Relaxed structures from a DFT study of an adlayer of atomic Cl on Hf/N-terminated HfN(100)

They can include metastable forms and reference structures, such as a clean host or a free molecule. Learned potentials proposed many of the starting structures, and made any amorphous part.

A slab (ClHf40N40), relaxed in rev-vdW-DF2 with the first 40 atoms held:
81
Lattice="10.1277 0 0 0 10.1277 0 0 0 22.5" pbc="T T F"
N 0.01 0 6
Hf 5.074 0 6
N 3.048 1.013 6
Hf 8.112 1.013 6
Hf 1.023 2.026 6
N 6.087 2.026 6
Hf 4.061 3.038 6
N 9.125 3.038 6
N 2.035 4.051 6
Hf 7.099 4.051 6
Hf 0.01 5.064 6
N 5.074 5.064 6
Hf 3.048 6.077 6
N 8.112 6.077 6
N 1.023 7.089 6
Hf 6.087 7.089 6
N 4.061 8.102 6
Hf 9.125 8.102 6
Hf 2.035 9.115 6
N 7.099 9.115 6
Hf 0.01 0 8.265
N 5.074 0 8.265
Hf 3.048 1.013 8.265
N 8.112 1.013 8.265
N 1.023 2.026 8.265
Hf 6.087 2.026 8.265
N 4.061 3.038 8.265
Hf 9.125 3.038 8.265
Hf 2.035 4.051 8.265
N 7.099 4.051 8.265
N 0.01 5.064 8.265
Hf 5.074 5.064 8.265
N 3.048 6.077 8.265
Hf 8.112 6.077 8.265
Hf 1.023 7.089 8.265
N 6.087 7.089 8.265
Hf 4.061 8.102 8.265
N 9.125 8.102 8.265
N 2.035 9.115 8.265
Hf 7.099 9.115 8.265
Hf 5.055 0.01 10.525
Hf 8.112 1.013 10.531
Hf 1.041 2.015 10.525
Hf 4.051 3.02 10.525
Hf 7.097 4.053 10.531
Hf 0.008 5.061 10.531
Hf 3.048 6.077 10.531
N 8.112 6.077 10.549
Hf 6.089 7.092 10.531
Hf 9.127 8.1 10.531
Hf 2.046 9.133 10.525
N 0.012 0 10.56
N 3.048 1.013 10.591
N 6.084 2.025 10.56
N 9.131 3.034 10.558
N 2.036 4.049 10.559
N 5.069 5.058 10.558
N 1.027 7.096 10.558
N 4.061 8.104 10.56
N 7.093 9.12 10.558
Hf 6.089 2.026 12.712
Hf 9.12 3.041 12.707
Hf 2.034 4.053 12.712
Hf 5.077 5.068 12.707
Hf 8.112 6.076 12.71
Hf 1.02 7.085 12.707
Hf 4.062 8.1 12.712
Hf 7.104 9.112 12.707
Hf 0.008 10.126 12.712
N 1.013 2.031 12.804
N 4.067 3.048 12.804
N 2.03 9.106 12.804
N 5.082 10.122 12.804
Hf 3.048 1.014 12.919
N 8.112 1.012 12.852
N 7.096 4.052 12.854
N 0.009 5.06 12.854
N 3.048 6.077 12.852
N 6.088 7.093 12.854
N 9.128 8.101 12.854
Cl 3.049 1.014 15.378

A slab (ClHf40N40), relaxed in rev-vdW-DF2 with the first 40 atoms held:
81
Lattice="10.1277 0 0 0 10.1277 0 0 0 22.5" pbc="T T F"
N 0.01 0 6
Hf 5.074 0 6
N 3.048 1.013 6
Hf 8.112 1.013 6
Hf 1.023 2.026 6
N 6.087 2.026 6
Hf 4.061 3.038 6
N 9.125 3.038 6
N 2.035 4.051 6
Hf 7.099 4.051 6
Hf 0.01 5.064 6
N 5.074 5.064 6
Hf 3.048 6.077 6
N 8.112 6.077 6
N 1.023 7.089 6
Hf 6.087 7.089 6
N 4.061 8.102 6
Hf 9.125 8.102 6
Hf 2.035 9.115 6
N 7.099 9.115 6
Hf 0.01 0 8.265
N 5.074 0 8.265
Hf 3.048 1.013 8.265
N 8.112 1.013 8.265
N 1.023 2.026 8.265
Hf 6.087 2.026 8.265
N 4.061 3.038 8.265
Hf 9.125 3.038 8.265
Hf 2.035 4.051 8.265
N 7.099 4.051 8.265
N 0.01 5.064 8.265
Hf 5.074 5.064 8.265
N 3.048 6.077 8.265
Hf 8.112 6.077 8.265
Hf 1.023 7.089 8.265
N 6.087 7.089 8.265
Hf 4.061 8.102 8.265
N 9.125 8.102 8.265
N 2.035 9.115 8.265
Hf 7.099 9.115 8.265
Hf 5.078 0.012 10.54
Hf 8.109 1.024 10.506
Hf 1.016 2.034 10.539
Hf 4.068 3.029 10.538
Hf 7.101 4.038 10.505
Hf 0.006 5.052 10.54
Hf 3.04 6.077 10.532
Hf 6.08 7.092 10.524
Hf 9.132 8.099 10.524
Hf 2.044 9.114 10.531
N 0.007 0.003 10.558
N 3.047 1.015 10.562
N 6.09 2.028 10.6
N 9.121 3.036 10.6
N 2.036 4.048 10.563
N 5.076 5.061 10.558
N 8.106 6.071 10.558
N 1.021 7.087 10.55
N 4.063 8.104 10.551
N 7.105 9.12 10.558
Hf 3.06 1.014 12.721
N 8.133 0.956 12.71
Hf 2.023 4.049 12.721
N 7.08 4.109 12.71
Hf 5.066 5.07 12.705
Hf 8.114 6.082 12.704
Hf 1.023 7.087 12.708
Hf 4.061 8.104 12.708
Hf 7.098 9.11 12.704
Hf 0.018 10.121 12.705
Hf 6.128 2.039 12.833
Hf 9.08 3.023 12.824
N 6.085 7.089 12.848
N 9.126 8.102 12.848
N 5.086 0.004 12.862
N 1.016 2.019 12.861
N 4.067 3.044 12.86
N 10.125 5.059 12.863
N 3.043 6.075 12.854
N 2.04 9.115 12.854
Cl 7.553 2.516 15.132

A slab (Cl2Hf40N40), relaxed in rev-vdW-DF2 with the first 40 atoms held:
82
Lattice="10.1277 0 0 0 10.1277 0 0 0 22.5" pbc="T T F"
N 0.01 0 6
Hf 5.074 0 6
N 3.048 1.013 6
Hf 8.112 1.013 6
Hf 1.023 2.026 6
N 6.087 2.026 6
Hf 4.061 3.038 6
N 9.125 3.038 6
N 2.035 4.051 6
Hf 7.099 4.051 6
Hf 0.01 5.064 6
N 5.074 5.064 6
Hf 3.048 6.077 6
N 8.112 6.077 6
N 1.023 7.089 6
Hf 6.087 7.089 6
N 4.061 8.102 6
Hf 9.125 8.102 6
Hf 2.035 9.115 6
N 7.099 9.115 6
Hf 0.01 0 8.265
N 5.074 0 8.265
Hf 3.048 1.013 8.265
N 8.112 1.013 8.265
N 1.023 2.026 8.265
Hf 6.087 2.026 8.265
N 4.061 3.038 8.265
Hf 9.125 3.038 8.265
Hf 2.035 4.051 8.265
N 7.099 4.051 8.265
N 0.01 5.064 8.265
Hf 5.074 5.064 8.265
N 3.048 6.077 8.265
Hf 8.112 6.077 8.265
Hf 1.023 7.089 8.265
N 6.087 7.089 8.265
Hf 4.061 8.102 8.265
N 9.125 8.102 8.265
N 2.035 9.115 8.265
Hf 7.099 9.115 8.265
Hf 5.074 0 10.533
Hf 8.133 1.005 10.522
Hf 1.015 2.006 10.522
Hf 4.07 3.058 10.522
Hf 7.08 4.059 10.522
Hf 0.011 5.064 10.533
Hf 3.069 6.068 10.522
Hf 6.079 7.069 10.522
Hf 9.134 8.122 10.522
Hf 2.016 9.123 10.522
N 0.011 0 10.588
N 3.05 1.019 10.567
N 6.093 2.024 10.567
N 9.119 3.04 10.567
N 2.034 4.045 10.567
N 5.074 5.064 10.588
N 8.114 6.083 10.567
N 1.029 7.088 10.567
N 4.055 8.104 10.567
N 7.098 9.109 10.567
Hf 3.051 1.008 12.711
Hf 6.083 2.024 12.711
Hf 9.13 3.04 12.711
Hf 2.035 4.055 12.711
Hf 8.114 6.072 12.711
Hf 1.019 7.088 12.711
Hf 4.066 8.104 12.711
Hf 7.099 9.119 12.711
N 8.105 1.022 12.802
N 1.032 2.033 12.802
N 4.053 3.031 12.803
N 7.107 4.043 12.802
N 3.041 6.086 12.803
N 6.096 7.097 12.802
N 9.117 8.095 12.802
N 2.044 9.107 12.802
Hf 0.01 0.001 12.925
N 5.075 0 12.856
N 0.011 5.064 12.856
Hf 5.074 5.064 12.925
Cl 0.013 0.001 15.366
Cl 5.073 5.065 15.367

A slab (Cl2Hf40N40), relaxed in rev-vdW-DF2 with the first 40 atoms held:
82
Lattice="10.1277 0 0 0 10.1277 0 0 0 22.5" pbc="T T F"
N 0.01 0 6
Hf 5.074 0 6
N 3.048 1.013 6
Hf 8.112 1.013 6
Hf 1.023 2.026 6
N 6.087 2.026 6
Hf 4.061 3.038 6
N 9.125 3.038 6
N 2.035 4.051 6
Hf 7.099 4.051 6
Hf 0.01 5.064 6
N 5.074 5.064 6
Hf 3.048 6.077 6
N 8.112 6.077 6
N 1.023 7.089 6
Hf 6.087 7.089 6
N 4.061 8.102 6
Hf 9.125 8.102 6
Hf 2.035 9.115 6
N 7.099 9.115 6
Hf 0.01 0 8.265
N 5.074 0 8.265
Hf 3.048 1.013 8.265
N 8.112 1.013 8.265
N 1.023 2.026 8.265
Hf 6.087 2.026 8.265
N 4.061 3.038 8.265
Hf 9.125 3.038 8.265
Hf 2.035 4.051 8.265
N 7.099 4.051 8.265
N 0.01 5.064 8.265
Hf 5.074 5.064 8.265
N 3.048 6.077 8.265
Hf 8.112 6.077 8.265
Hf 1.023 7.089 8.265
N 6.087 7.089 8.265
Hf 4.061 8.102 8.265
N 9.125 8.102 8.265
N 2.035 9.115 8.265
Hf 7.099 9.115 8.265
Hf 8.104 0.996 10.522
Hf 1.023 2.026 10.53
Hf 4.07 3.055 10.522
Hf 7.08 4.063 10.523
Hf 0.012 5.066 10.53
Hf 3.073 6.065 10.522
Hf 6.087 7.089 10.525
Hf 9.102 8.114 10.521
Hf 2.034 9.114 10.53
Hf 5.095 10.116 10.523
N 3.061 1.015 10.565
N 6.087 2.026 10.566
N 9.114 3.037 10.565
N 2.039 4.053 10.554
N 5.078 5.068 10.597
N 8.111 6.079 10.567
N 1.023 7.09 10.566
N 4.063 8.101 10.567
N 7.097 9.111 10.597
N 0.007 10.127 10.554
Hf 0.015 0.003 12.709
Hf 3.04 1.01 12.704
Hf 6.088 2.026 12.714
Hf 9.134 3.042 12.704
Hf 2.033 4.048 12.709
Hf 8.117 6.075 12.716
Hf 1.023 7.09 12.705
Hf 4.059 8.104 12.716
N 5.065 0.007 12.804
N 8.118 1.024 12.796
N 4.057 3.028 12.797
N 7.109 4.045 12.803
N 3.041 6.082 12.8
N 6.088 7.09 12.771
N 9.132 8.097 12.799
N 1.023 2.026 12.857
N 0.012 5.068 12.854
Hf 5.072 5.062 12.934
N 2.036 9.111 12.854
Hf 7.101 9.12 12.935
Cl 5.054 5.046 15.366
Cl 7.123 9.137 15.366

A slab (Cl2Hf40N40), relaxed in rev-vdW-DF2 with the first 40 atoms held:
82
Lattice="10.1277 0 0 0 10.1277 0 0 0 22.5" pbc="T T F"
N 0.01 0 6
Hf 5.074 0 6
N 3.048 1.013 6
Hf 8.112 1.013 6
Hf 1.023 2.026 6
N 6.087 2.026 6
Hf 4.061 3.038 6
N 9.125 3.038 6
N 2.035 4.051 6
Hf 7.099 4.051 6
Hf 0.01 5.064 6
N 5.074 5.064 6
Hf 3.048 6.077 6
N 8.112 6.077 6
N 1.023 7.089 6
Hf 6.087 7.089 6
N 4.061 8.102 6
Hf 9.125 8.102 6
Hf 2.035 9.115 6
N 7.099 9.115 6
Hf 0.01 0 8.265
N 5.074 0 8.265
Hf 3.048 1.013 8.265
N 8.112 1.013 8.265
N 1.023 2.026 8.265
Hf 6.087 2.026 8.265
N 4.061 3.038 8.265
Hf 9.125 3.038 8.265
Hf 2.035 4.051 8.265
N 7.099 4.051 8.265
N 0.01 5.064 8.265
Hf 5.074 5.064 8.265
N 3.048 6.077 8.265
Hf 8.112 6.077 8.265
Hf 1.023 7.089 8.265
N 6.087 7.089 8.265
Hf 4.061 8.102 8.265
N 9.125 8.102 8.265
N 2.035 9.115 8.265
Hf 7.099 9.115 8.265
Hf 8.113 1.018 10.531
Hf 1.026 2.025 10.529
Hf 4.076 3.054 10.516
Hf 7.09 4.082 10.527
Hf 10.118 5.073 10.516
Hf 3.07 6.068 10.517
Hf 6.097 7.059 10.528
Hf 9.111 8.087 10.516
Hf 2.033 9.116 10.529
Hf 5.074 10.124 10.531
N 3.055 1.02 10.553
N 6.09 2.034 10.565
N 9.119 3.046 10.566
N 2.033 4.056 10.567
N 5.074 5.063 10.6
N 8.113 6.078 10.6
N 1.027 7.085 10.567
N 4.068 8.095 10.565
N 7.097 9.107 10.565
N 0.004 10.121 10.554
Hf 0.015 0.008 12.704
Hf 3.046 1.005 12.704
Hf 6.088 2.019 12.712
Hf 9.131 3.035 12.711
Hf 2.04 4.046 12.709
Hf 1.019 7.095 12.71
Hf 4.056 8.107 12.712
Hf 7.1 9.122 12.712
N 4.057 3.022 12.78
N 7.101 4.046 12.799
N 0.026 5.056 12.779
N 3.032 6.085 12.78
N 6.086 7.096 12.8
N 9.13 8.12 12.78
N 8.114 1.016 12.855
N 1.029 2.03 12.856
Hf 5.062 5.06 12.94
Hf 8.124 6.083 12.94
N 2.031 9.111 12.857
N 5.074 10.126 12.856
Cl 4.809 4.974 15.354
Cl 8.383 6.167 15.353

A slab (Cl2Hf40N40), relaxed in rev-vdW-DF2 with the first 40 atoms held:
82
Lattice="10.1277 0 0 0 10.1277 0 0 0 22.5" pbc="T T F"
N 0.01 0 6
Hf 5.074 0 6
N 3.048 1.013 6
Hf 8.112 1.013 6
Hf 1.023 2.026 6
N 6.087 2.026 6
Hf 4.061 3.038 6
N 9.125 3.038 6
N 2.035 4.051 6
Hf 7.099 4.051 6
Hf 0.01 5.064 6
N 5.074 5.064 6
Hf 3.048 6.077 6
N 8.112 6.077 6
N 1.023 7.089 6
Hf 6.087 7.089 6
N 4.061 8.102 6
Hf 9.125 8.102 6
Hf 2.035 9.115 6
N 7.099 9.115 6
Hf 0.01 0 8.265
N 5.074 0 8.265
Hf 3.048 1.013 8.265
N 8.112 1.013 8.265
N 1.023 2.026 8.265
Hf 6.087 2.026 8.265
N 4.061 3.038 8.265
Hf 9.125 3.038 8.265
Hf 2.035 4.051 8.265
N 7.099 4.051 8.265
N 0.01 5.064 8.265
Hf 5.074 5.064 8.265
N 3.048 6.077 8.265
Hf 8.112 6.077 8.265
Hf 1.023 7.089 8.265
N 6.087 7.089 8.265
Hf 4.061 8.102 8.265
N 9.125 8.102 8.265
N 2.035 9.115 8.265
Hf 7.099 9.115 8.265
Hf 5.073 0.002 10.53
Hf 8.112 1.013 10.531
Hf 1.024 2.024 10.53
Hf 4.074 3.062 10.522
Hf 7.083 4.059 10.522
Hf 0.022 5.084 10.523
Hf 3.049 6.077 10.525
Hf 6.075 7.069 10.523
Hf 9.142 8.094 10.522
Hf 2.024 9.091 10.522
N 3.049 1.013 10.566
N 6.085 2.029 10.554
N 9.123 3.05 10.565
N 2.038 4.053 10.567
N 5.071 5.067 10.597
N 8.112 6.077 10.566
N 1.027 7.086 10.597
N 4.059 8.101 10.567
N 7.101 9.103 10.565
N 0.012 10.125 10.554
Hf 0.008 0.004 12.71
Hf 3.049 1.013 12.706
Hf 6.09 2.022 12.71
Hf 9.129 3.03 12.705
Hf 2.034 4.048 12.716
Hf 8.113 6.077 12.714
Hf 4.064 8.106 12.716
Hf 7.096 9.124 12.705
N 4.056 3.031 12.8
N 7.111 4.046 12.797
N 0.003 5.055 12.803
N 3.049 6.077 12.771
N 6.094 7.098 12.803
N 9.114 8.108 12.797
N 2.041 9.122 12.8
N 5.07 0.001 12.855
N 8.113 1.013 12.859
N 1.027 2.025 12.855
Hf 5.078 5.062 12.934
Hf 1.019 7.092 12.934
Cl 5.099 5.045 15.366
Cl 1.006 7.111 15.366

A slab (Cl4Hf40N40), relaxed in rev-vdW-DF2 with the first 40 atoms held:
84
Lattice="10.1277 0 0 0 10.1277 0 0 0 22.5" pbc="T T F"
N 0.01 0 6
Hf 5.074 0 6
N 3.048 1.013 6
Hf 8.112 1.013 6
Hf 1.023 2.026 6
N 6.087 2.026 6
Hf 4.061 3.038 6
N 9.125 3.038 6
N 2.035 4.051 6
Hf 7.099 4.051 6
Hf 0.01 5.064 6
N 5.074 5.064 6
Hf 3.048 6.077 6
N 8.112 6.077 6
N 1.023 7.089 6
Hf 6.087 7.089 6
N 4.061 8.102 6
Hf 9.125 8.102 6
Hf 2.035 9.115 6
N 7.099 9.115 6
Hf 0.01 0 8.265
N 5.074 0 8.265
Hf 3.048 1.013 8.265
N 8.112 1.013 8.265
N 1.023 2.026 8.265
Hf 6.087 2.026 8.265
N 4.061 3.038 8.265
Hf 9.125 3.038 8.265
Hf 2.035 4.051 8.265
N 7.099 4.051 8.265
N 0.01 5.064 8.265
Hf 5.074 5.064 8.265
N 3.048 6.077 8.265
Hf 8.112 6.077 8.265
Hf 1.023 7.089 8.265
N 6.087 7.089 8.265
Hf 4.061 8.102 8.265
N 9.125 8.102 8.265
N 2.035 9.115 8.265
Hf 7.099 9.115 8.265
Hf 5.087 0.025 10.513
Hf 8.117 1.012 10.514
Hf 1.025 2.03 10.514
Hf 4.062 3.038 10.515
Hf 7.098 4.047 10.514
Hf 0.006 5.066 10.514
Hf 3.037 6.052 10.513
Hf 6.112 7.077 10.513
Hf 9.126 8.102 10.515
Hf 2.011 9.127 10.513
N 0.007 0.004 10.608
N 3.048 1.015 10.57
N 6.091 2.029 10.608
N 9.126 3.039 10.584
N 2.033 4.048 10.607
N 5.075 5.062 10.569
N 8.116 6.073 10.608
N 1.022 7.089 10.57
N 4.061 8.102 10.588
N 7.102 9.116 10.569
Hf 3.05 1.009 12.713
Hf 9.126 3.039 12.723
Hf 5.074 5.068 12.713
Hf 1.027 7.091 12.713
Hf 4.062 8.102 12.703
Hf 7.096 9.114 12.713
N 8.114 1.014 12.762
N 1.022 2.026 12.762
N 4.062 3.038 12.758
N 7.101 4.05 12.762
N 0.01 5.063 12.762
N 3.055 6.085 12.797
N 6.079 7.096 12.797
N 9.125 8.102 12.758
N 2.045 9.109 12.796
N 5.068 10.119 12.797
Hf 6.085 2.023 12.961
Hf 2.038 4.053 12.961
Hf 8.11 6.078 12.961
Hf 0.013 10.126 12.961
Cl 6.087 2.029 15.352
Cl 2.042 4.052 15.353
Cl 8.117 6.082 15.352
Cl 0.013 10.125 15.352

A slab (Cl4Hf40N40), relaxed in rev-vdW-DF2 with the first 40 atoms held:
84
Lattice="10.1277 0 0 0 10.1277 0 0 0 22.5" pbc="T T F"
N 0.01 0 6
Hf 5.074 0 6
N 3.048 1.013 6
Hf 8.112 1.013 6
Hf 1.023 2.026 6
N 6.087 2.026 6
Hf 4.061 3.038 6
N 9.125 3.038 6
N 2.035 4.051 6
Hf 7.099 4.051 6
Hf 0.01 5.064 6
N 5.074 5.064 6
Hf 3.048 6.077 6
N 8.112 6.077 6
N 1.023 7.089 6
Hf 6.087 7.089 6
N 4.061 8.102 6
Hf 9.125 8.102 6
Hf 2.035 9.115 6
N 7.099 9.115 6
Hf 0.01 0 8.265
N 5.074 0 8.265
Hf 3.048 1.013 8.265
N 8.112 1.013 8.265
N 1.023 2.026 8.265
Hf 6.087 2.026 8.265
N 4.061 3.038 8.265
Hf 9.125 3.038 8.265
Hf 2.035 4.051 8.265
N 7.099 4.051 8.265
N 0.01 5.064 8.265
Hf 5.074 5.064 8.265
N 3.048 6.077 8.265
Hf 8.112 6.077 8.265
Hf 1.023 7.089 8.265
N 6.087 7.089 8.265
Hf 4.061 8.102 8.265
N 9.125 8.102 8.265
N 2.035 9.115 8.265
Hf 7.099 9.115 8.265
Hf 5.051 0.007 10.511
Hf 8.135 1.006 10.511
Hf 1.038 1.994 10.516
Hf 4.06 3.038 10.507
Hf 7.083 4.083 10.516
Hf 10.114 5.071 10.511
Hf 3.071 6.07 10.511
Hf 6.102 7.058 10.516
Hf 9.124 8.102 10.507
Hf 2.02 9.147 10.516
N 3.051 1.017 10.601
N 6.094 2.029 10.587
N 9.125 3.038 10.585
N 2.028 4.048 10.588
N 5.07 5.06 10.601
N 8.114 6.08 10.601
N 1.03 7.093 10.588
N 4.061 8.102 10.585
N 7.092 9.112 10.588
N 0.006 10.124 10.601
Hf 6.081 2.02 12.716
N 4.061 3.038 12.733
Hf 9.125 3.039 12.715
Hf 2.042 4.056 12.716
Hf 1.016 7.085 12.716
Hf 4.061 8.102 12.714
N 9.125 8.102 12.733
Hf 7.106 9.12 12.716
N 8.097 1.026 12.782
N 1.025 2.033 12.789
N 7.097 4.043 12.79
N 0.026 5.05 12.782
N 3.033 6.09 12.781
N 6.089 7.097 12.789
N 2.034 9.107 12.789
N 5.089 10.114 12.783
Hf 10.126 0 12.955
Hf 3.06 1.013 12.955
Hf 5.063 5.063 12.954
Hf 8.123 6.077 12.954
Cl 3.296 1.09 15.335
Cl 4.827 4.986 15.336
Cl 8.357 6.156 15.336
Cl 9.889 10.049 15.336

A slab (Cl4Hf40N40), relaxed in rev-vdW-DF2 with the first 40 atoms held:
84
Lattice="10.1277 0 0 0 10.1277 0 0 0 22.5" pbc="T T F"
N 0.01 0 6
Hf 5.074 0 6
N 3.048 1.013 6
Hf 8.112 1.013 6
Hf 1.023 2.026 6
N 6.087 2.026 6
Hf 4.061 3.038 6
N 9.125 3.038 6
N 2.035 4.051 6
Hf 7.099 4.051 6
Hf 0.01 5.064 6
N 5.074 5.064 6
Hf 3.048 6.077 6
N 8.112 6.077 6
N 1.023 7.089 6
Hf 6.087 7.089 6
N 4.061 8.102 6
Hf 9.125 8.102 6
Hf 2.035 9.115 6
N 7.099 9.115 6
Hf 0.01 0 8.265
N 5.074 0 8.265
Hf 3.048 1.013 8.265
N 8.112 1.013 8.265
N 1.023 2.026 8.265
Hf 6.087 2.026 8.265
N 4.061 3.038 8.265
Hf 9.125 3.038 8.265
Hf 2.035 4.051 8.265
N 7.099 4.051 8.265
N 0.01 5.064 8.265
Hf 5.074 5.064 8.265
N 3.048 6.077 8.265
Hf 8.112 6.077 8.265
Hf 1.023 7.089 8.265
N 6.087 7.089 8.265
Hf 4.061 8.102 8.265
N 9.125 8.102 8.265
N 2.035 9.115 8.265
Hf 7.099 9.115 8.265
Hf 8.108 1.016 10.514
Hf 1.01 1.999 10.512
Hf 4.087 3.027 10.513
Hf 7.099 4.052 10.516
Hf 10.111 5.078 10.513
Hf 3.061 6.103 10.513
Hf 6.091 7.088 10.515
Hf 9.127 8.107 10.515
Hf 2.036 9.116 10.516
Hf 5.072 10.124 10.515
N 3.049 1.013 10.568
N 6.09 2.023 10.608
N 9.125 3.039 10.568
N 2.035 4.051 10.588
N 5.075 5.066 10.568
N 8.108 6.082 10.608
N 1.022 7.091 10.567
N 4.065 8.106 10.608
N 7.099 9.115 10.583
N 0.006 10.126 10.608
Hf 3.047 1.017 12.713
Hf 9.128 3.041 12.713
Hf 2.036 4.053 12.702
Hf 5.071 5.064 12.713
Hf 1.024 7.086 12.712
Hf 7.099 9.116 12.723
N 5.075 0.001 12.762
N 8.113 1.012 12.763
N 1.029 2.035 12.797
N 4.053 3.046 12.797
N 7.099 4.053 12.758
N 0.019 5.059 12.797
N 3.042 6.069 12.798
N 6.086 7.093 12.762
N 9.123 8.103 12.76
N 2.036 9.116 12.757
Hf 0.013 0.002 12.961
Hf 6.084 2.029 12.96
Hf 8.115 6.076 12.961
Hf 4.058 8.101 12.962
Cl 6.099 2.031 15.351
Cl 8.109 6.073 15.351
Cl 4.055 8.11 15.352
Cl 0.016 10.121 15.351

A slab (Cl4Hf40N40), relaxed in rev-vdW-DF2 with the first 40 atoms held:
84
Lattice="10.1277 0 0 0 10.1277 0 0 0 22.5" pbc="T T F"
N 0.01 0 6
Hf 5.074 0 6
N 3.048 1.013 6
Hf 8.112 1.013 6
Hf 1.023 2.026 6
N 6.087 2.026 6
Hf 4.061 3.038 6
N 9.125 3.038 6
N 2.035 4.051 6
Hf 7.099 4.051 6
Hf 0.01 5.064 6
N 5.074 5.064 6
Hf 3.048 6.077 6
N 8.112 6.077 6
N 1.023 7.089 6
Hf 6.087 7.089 6
N 4.061 8.102 6
Hf 9.125 8.102 6
Hf 2.035 9.115 6
N 7.099 9.115 6
Hf 0.01 0 8.265
N 5.074 0 8.265
Hf 3.048 1.013 8.265
N 8.112 1.013 8.265
N 1.023 2.026 8.265
Hf 6.087 2.026 8.265
N 4.061 3.038 8.265
Hf 9.125 3.038 8.265
Hf 2.035 4.051 8.265
N 7.099 4.051 8.265
N 0.01 5.064 8.265
Hf 5.074 5.064 8.265
N 3.048 6.077 8.265
Hf 8.112 6.077 8.265
Hf 1.023 7.089 8.265
N 6.087 7.089 8.265
Hf 4.061 8.102 8.265
N 9.125 8.102 8.265
N 2.035 9.115 8.265
Hf 7.099 9.115 8.265
Hf 5.052 0.006 10.515
Hf 8.124 1.042 10.512
Hf 1.03 2.027 10.511
Hf 4.066 3.037 10.513
Hf 7.105 4.075 10.525
Hf 10.102 5.045 10.513
Hf 3.069 6.067 10.513
Hf 6.093 7.053 10.514
Hf 9.114 8.084 10.502
Hf 2.046 9.139 10.514
N 3.049 1.021 10.6
N 6.091 2.032 10.584
N 9.125 3.039 10.61
N 2.03 4.054 10.585
N 5.074 5.056 10.612
N 8.112 6.078 10.603
N 1.024 7.085 10.589
N 4.068 8.097 10.567
N 7.094 9.117 10.59
N 0.006 10.125 10.57
Hf 0.012 0.006 12.708
N 1.032 2.028 12.746
Hf 6.086 2.018 12.721
N 4.061 3.031 12.749
Hf 2.04 4.051 12.72
Hf 1.016 7.094 12.711
Hf 4.053 8.105 12.708
Hf 7.104 9.112 12.711
N 8.102 0.998 12.781
N 7.098 4.052 12.781
N 0.023 5.059 12.78
N 3.031 6.086 12.783
N 6.078 7.096 12.776
N 9.137 8.129 12.755
N 2.026 9.107 12.799
N 5.084 10.12 12.8
Hf 3.05 1.008 12.952
Hf 9.129 3.03 12.966
Hf 5.062 5.064 12.968
Hf 8.12 6.093 12.952
Cl 3.041 1.023 15.349
Cl 9.197 2.806 15.342
Cl 4.849 4.977 15.345
Cl 8.279 6.411 15.324

A slab (Cl5Hf40N40), relaxed in rev-vdW-DF2 with the first 40 atoms held:
85
Lattice="10.1277 0 0 0 10.1277 0 0 0 22.5" pbc="T T F"
N 0.01 0 6
Hf 5.074 0 6
N 3.048 1.013 6
Hf 8.112 1.013 6
Hf 1.023 2.026 6
N 6.087 2.026 6
Hf 4.061 3.038 6
N 9.125 3.038 6
N 2.035 4.051 6
Hf 7.099 4.051 6
Hf 0.01 5.064 6
N 5.074 5.064 6
Hf 3.048 6.077 6
N 8.112 6.077 6
N 1.023 7.089 6
Hf 6.087 7.089 6
N 4.061 8.102 6
Hf 9.125 8.102 6
Hf 2.035 9.115 6
N 7.099 9.115 6
Hf 0.01 0 8.265
N 5.074 0 8.265
Hf 3.048 1.013 8.265
N 8.112 1.013 8.265
N 1.023 2.026 8.265
Hf 6.087 2.026 8.265
N 4.061 3.038 8.265
Hf 9.125 3.038 8.265
Hf 2.035 4.051 8.265
N 7.099 4.051 8.265
N 0.01 5.064 8.265
Hf 5.074 5.064 8.265
N 3.048 6.077 8.265
Hf 8.112 6.077 8.265
Hf 1.023 7.089 8.265
N 6.087 7.089 8.265
Hf 4.061 8.102 8.265
N 9.125 8.102 8.265
N 2.035 9.115 8.265
Hf 7.099 9.115 8.265
Hf 5.074 0 10.508
Hf 8.112 1.013 10.508
Hf 1.023 2.025 10.508
Hf 4.061 3.038 10.508
Hf 7.099 4.051 10.508
Hf 0.01 5.064 10.508
Hf 3.048 6.077 10.508
Hf 6.087 7.09 10.508
Hf 9.125 8.102 10.508
Hf 2.035 9.115 10.508
N 0.01 0 10.611
N 3.048 1.013 10.579
N 6.087 2.026 10.611
N 9.125 3.038 10.579
N 2.035 4.051 10.611
N 5.074 5.064 10.579
N 8.112 6.077 10.611
N 1.023 7.089 10.579
N 4.061 8.102 10.611
N 7.099 9.115 10.579
Hf 3.048 1.013 12.716
Hf 9.125 3.038 12.716
Hf 5.074 5.064 12.716
Hf 1.023 7.09 12.716
Hf 7.099 9.115 12.716
N 5.074 0 12.756
N 8.112 1.013 12.756
N 1.022 2.025 12.756
N 4.061 3.038 12.756
N 7.099 4.051 12.756
N 0.01 5.064 12.756
N 3.048 6.077 12.756
N 6.087 7.09 12.756
N 9.125 8.102 12.756
N 2.036 9.115 12.756
Hf 0.01 0 12.965
Hf 6.086 2.026 12.965
Hf 2.036 4.051 12.965
Hf 8.112 6.077 12.965
Hf 4.061 8.102 12.965
Cl 0.012 0.001 15.342
Cl 6.088 2.025 15.342
Cl 2.035 4.051 15.342
Cl 8.114 6.077 15.342
Cl 4.063 8.104 15.342
